Relaxed point defects in Li3AlO3 (C2221)

Each is one defect in a periodic cell, named by the atoms that it adds and removes. Nearby atoms may have rearranged, and its site needn't be the most stable one. Unless it was free, the lattice is the bulk crystal's, which may come from another functional.

F in place of one O atom (Al14FLi42O41, charge -1), loosely relaxed in r2SCAN:
98
Lattice="8.911 0 -4.3694 6.6833 6.5675 4.3694 6.6833 -6.5675 4.3694" pbc="T T T"
O 5.423 -0.048 -2.255
O 9.799 -0.046 -2.159
O 12.351 -2.167 -2.048
F 11.688 2.028 -1.594
Li 6.794 0.874 -1.217
Li 13.213 3.069 -1.231
Li 13.402 -3.49 -1.105
Li 11.156 -3.327 -1.104
Al 8.888 -1.133 -1.09
Al 13.387 -1.046 -1.112
Li 10.865 3.226 -0.823
Li 10.855 0.805 -0.746
O 14.439 -2.157 -0.158
O 5.809 2.059 -0.154
O 9.938 -2.208 -0.131
O 12.147 4.417 -0.117
O 12.434 -0.069 0.05
O 3.635 -0.033 -0.049
O 8 -0.046 0.01
O 12.211 -4.386 0.119
O 14.345 2.151 0.124
O 9.784 2.214 0.259
Al 4.609 1.225 0.916
Li 6.606 -0.874 1.011
Li 6.697 3.212 1.049
Li 13.347 3.5 1.033
Li 13.39 5.647 1.03
Al 11.185 -5.496 1.077
Al 15.647 -5.507 1.084
Li 8.935 -3.288 1.125
Li 13.426 -3.216 1.052
Li 11.17 -3.059 1.074
Li 6.721 -3.039 1.094
Li 15.73 -3.042 1.057
Li 15.583 -0.882 1.097
Al 13.339 1.055 1.091
Li 15.574 3.282 1.067
Li 11.144 -0.924 1.176
Li 2.423 -0.726 1.247
Al 8.8 1.067 1.158
Li 11.113 3.292 1.172
Li 8.842 3.536 1.166
O 10.157 -4.404 2.029
O 14.641 -4.363 1.992
O 16.785 2.189 2.05
O 5.379 -0.002 2.137
O 12.309 2.148 2.056
O 7.803 2.151 2.138
O 9.797 0.007 2.191
O 14.283 0.013 2.197
O 18.746 0.049 2.185
O 7.928 -2.219 2.347
O 12.359 -2.162 2.302
O 16.785 -2.133 2.336
O 14.556 4.347 2.302
O 10.105 4.377 2.329
Li 13.461 -3.481 3.164
Li 11.214 -3.427 3.248
Li 6.551 3.066 3.242
Al 11.189 5.468 3.238
Li 8.979 -5.69 3.304
Li 6.738 -3.353 3.277
Li 15.543 -3.299 3.279
Al 8.91 -1.081 3.299
Al 13.365 -1.063 3.287
Al 17.845 -1.043 3.26
Li 6.641 0.897 3.273
Li 11.112 0.874 3.284
Li 15.597 0.878 3.279
Li 20.076 0.909 3.278
Li 11.125 3.035 3.304
Li 15.601 3.027 3.28
Li 8.866 3.23 3.303
Li 13.369 3.203 3.257
Al 6.691 5.492 3.256
Li 9.021 -3.515 3.377
O 10.012 -2.098 4.231
O 14.396 -2.146 4.249
O 7.661 4.358 4.209
O 12.198 4.356 4.214
O 7.986 0.009 4.382
O 12.45 0.023 4.372
O 16.919 0.024 4.355
O 21.384 0.012 4.356
O 7.781 -4.429 4.505
O 9.937 2.192 4.508
O 14.41 2.165 4.498
Li 11.333 -2.903 5.264
Li 15.627 -0.865 5.46
Li 11.12 -0.839 5.482
Al 8.901 1.104 5.457
Al 13.386 1.079 5.469
Li 11.146 3.331 5.462
Li 8.883 3.601 5.453
Li 9.101 -3.534 5.614
O 12.356 2.18 6.422
O 12.325 -2.112 6.637
O 14.314 0.011 6.556

F in place of one O atom (Al14FLi42O41, atomic moments summing to 0.5 μB), loosely relaxed in r2SCAN:
98
Lattice="8.911 0 -4.3694 6.6833 6.5675 4.3694 6.6833 -6.5675 4.3694" pbc="T T T"
O 5.392 -0.039 -2.317
O 9.869 -0.003 -2.204
F 12.21 2.364 -2.187
O 12.35 -2.178 -2.07
Li 6.816 0.717 -1.241
Li 13.38 -3.514 -1.103
Li 11.156 -3.341 -1.119
Al 8.974 -1.114 -1.119
Al 13.355 -1.069 -1.096
Li 11.044 0.877 -0.989
Li 11.051 3.129 -1.018
Li 13.367 3.328 -1.038
O 9.976 -2.211 -0.148
O 14.384 -2.174 -0.13
O 3.509 -0.021 -0.058
O 12.145 4.413 -0.13
O 8.121 -0.022 -0.023
O 12.42 0.007 -0.012
O 12.181 -4.394 0.103
O 9.943 2.188 0.139
O 14.365 2.19 0.12
O 5.416 2.348 0.17
Al 4.945 0.747 0.679
Li 6.77 -0.931 1.017
Li 13.367 5.67 0.992
Al 11.14 -5.482 1.058
Al 15.624 -5.493 1.081
Li 8.928 -3.262 1.085
Li 13.362 -3.267 1.086
Li 6.685 -3.085 1.092
Li 11.16 -3.06 1.068
Li 15.555 -3.046 1.104
Li 2.311 -0.858 1.116
Li 11.15 -0.899 1.12
Li 15.573 -0.876 1.078
Al 8.926 1.079 1.101
Al 13.349 1.076 1.075
Li 11.14 3.326 1.118
Li 15.592 3.303 1.078
Li 6.668 3.39 1.094
Li 8.909 3.531 1.092
Li 13.353 3.521 1.133
O 10.136 -4.386 2.048
O 7.877 2.178 2.036
O 12.329 2.162 2.045
O 16.788 2.168 2.038
O 14.569 -4.422 2.05
O 5.384 0.019 2.237
O 9.835 0.001 2.202
O 14.27 0.003 2.164
O 18.736 0 2.181
O 7.895 -2.185 2.303
O 12.339 -2.169 2.294
O 16.757 -2.152 2.332
O 10.136 4.395 2.312
O 14.587 4.379 2.312
Li 8.935 -5.696 3.253
Li 13.34 -3.565 3.28
Li 8.93 -3.532 3.279
Li 6.693 -3.309 3.28
Li 15.556 -3.326 3.281
Li 11.124 -3.238 3.275
Al 8.899 -1.076 3.276
Al 13.372 -1.085 3.263
Al 17.801 -1.049 3.276
Li 6.684 0.888 3.282
Li 11.141 0.871 3.296
Li 15.564 0.875 3.27
Li 20.07 0.886 3.26
Li 6.67 3.038 3.258
Li 11.127 3.023 3.27
Li 15.612 3.026 3.274
Li 13.382 3.193 3.279
Li 8.917 3.257 3.267
Al 6.7 5.485 3.278
Al 11.238 5.478 3.264
O 14.394 -2.178 4.227
O 12.174 4.272 4.216
O 7.704 4.366 4.223
O 9.916 -2.161 4.261
O 16.877 0.025 4.346
O 7.98 -0.003 4.367
O 12.458 -0.014 4.367
O 21.388 0.007 4.36
O 7.732 -4.364 4.524
O 14.414 2.149 4.502
O 9.933 2.157 4.491
Li 8.909 3.527 5.441
Li 8.846 -3.145 5.459
Li 11.085 -3.081 5.502
Li 11.144 -0.891 5.463
Li 15.636 -0.875 5.487
Al 8.905 1.072 5.454
Al 13.377 1.058 5.459
Li 11.141 3.276 5.452
O 12.353 2.152 6.432
O 14.296 -0.014 6.549
O 12.311 -2.157 6.703
